Relaxed crystal structures

CaAl3 (Pm-3m), relaxed in r2SCAN:
{"group": "Pm-3m", "cell": {"a": 4.277}, "sites": [["Ca", "1a", 0, 0, 0], ["Al", "3c", 0, 0.5, 0.5]]}

CaAl3 (R-3m), relaxed in r2SCAN:
{"group": "R-3m", "cell": {"a": 5.627, "c": 26.591}, "sites": [["Ca", "3a", 0, 0, 0], ["Ca", "6c", 0, 0, 0.1423], ["Al", "3b", 0, 0, 0.5], ["Al", "6c", 0, 0, 0.3351], ["Al", "18h", 0.5029, 0.4971, 0.0822]]}

SrAl3 (R-3m), relaxed in r2SCAN:
{"group": "R-3m", "cell": {"a": 5.81, "c": 26.992}, "sites": [["Sr", "3a", 0, 0, 0], ["Sr", "6c", 0, 0, 0.1422], ["Al", "3b", 0, 0, 0.5], ["Al", "6c", 0, 0, 0.3352], ["Al", "18h", 0.5031, 0.4969, 0.0803]]}

BaAl3 (P63/mmc), relaxed in r2SCAN:
{"group": "P6_3/mmc", "cell": {"a": 7.416, "c": 4.616}, "sites": [["Ba", "2c", "1/3", "2/3", 0.25], ["Al", "6h", 0.8774, 0.7548, 0.25]]}

CuAl3 (Cmcm), relaxed in r2SCAN:
{"group": "Cmcm", "cell": {"a": 4.067, "b": 15.129, "c": 4.118}, "sites": [["Cu", "4c", 0, 0.1558, 0.25], ["Al", "4c", 0, 0.7487, 0.25], ["Al", "4c", 0, 0.9342, 0.25], ["Al", "4c", 0, 0.5606, 0.25]]}

CaAl3 (P63/mmc), relaxed in r2SCAN:
{"group": "P6_3/mmc", "cell": {"a": 5.59, "c": 17.959}, "sites": [["Ca", "2c", "1/3", "2/3", 0.25], ["Ca", "4f", "1/3", "2/3", 0.037], ["Al", "2a", 0, 0, 0], ["Al", "2b", 0, 0, 0.25], ["Al", "2d", "1/3", "2/3", 0.75], ["Al", "12k", 0.1687, 0.3374, 0.627]]}
